Relaxed point defects in Be3TeSe2 (P3m1)

Each is one defect in a periodic cell, named by the atoms that it adds and removes. Nearby atoms may have rearranged, and its site needn't be the most stable one. Unless it was free, the lattice is the bulk crystal's, which may come from another functional.

Li in place of one Be atom (Be26LiSe18Te9, charge -1), loosely relaxed in r2SCAN+rVV10:
54
Lattice="5.6459 -3.2597 -9.2047 0 6.5194 -9.2047 5.6459 3.2597 9.2047" pbc="T T T"
Te 5.646 3.262 -15.851
Be 5.641 1.084 -12.09
Be 3.757 4.346 -12.078
Be 7.523 4.348 -12.085
Se 5.638 1.066 -9.866
Se 3.758 4.346 -9.853
Se 7.533 4.354 -9.861
Be 5.644 3.25 -9.2
Te 5.645 3.264 -6.769
Te 3.764 -0.012 -6.728
Te 7.531 -0.015 -6.73
Te 1.877 3.262 -6.733
Te 9.413 3.261 -6.732
Te 3.757 6.517 -6.735
Te 7.53 6.515 -6.737
Be 5.643 -1.098 -5.783
Be 3.764 2.175 -5.843
Be 7.518 2.172 -5.847
Be 1.867 5.438 -5.783
Be 5.639 5.431 -5.839
Be 9.414 5.438 -5.784
Se 5.643 -1.072 -3.572
Se 3.783 2.175 -3.635
Se 7.509 2.179 -3.639
Se 1.9 5.423 -3.572
Se 5.646 5.411 -3.631
Se 9.394 5.423 -3.573
Be 1.912 1.102 -2.888
Be 5.642 1.097 -2.884
Be 9.369 1.103 -2.893
Be 3.771 4.335 -2.89
Be 7.511 4.337 -2.892
Be 5.645 7.567 -2.888
Se 5.637 1.088 -0.65
Se 1.99 1.157 -0.705
Se 9.294 1.154 -0.711
Se 3.766 4.34 -0.657
Se 7.518 4.345 -0.659
Se 5.639 7.469 -0.706
Be 3.752 0.036 0.015
Be 7.52 0.041 0.013
Li 11.279 0 -0.021
Be 1.906 3.245 0.018
Be 9.363 3.244 0.019
Be 5.638 3.259 0.037
Be 3.784 6.499 0.016
Be 7.489 6.5 0.015
Te 5.638 3.259 2.476
Be 3.757 2.165 3.405
Be 7.519 2.169 3.394
Be 5.641 5.435 3.404
Se 3.761 2.165 5.619
Se 7.535 2.167 5.607
Se 5.647 5.433 5.62
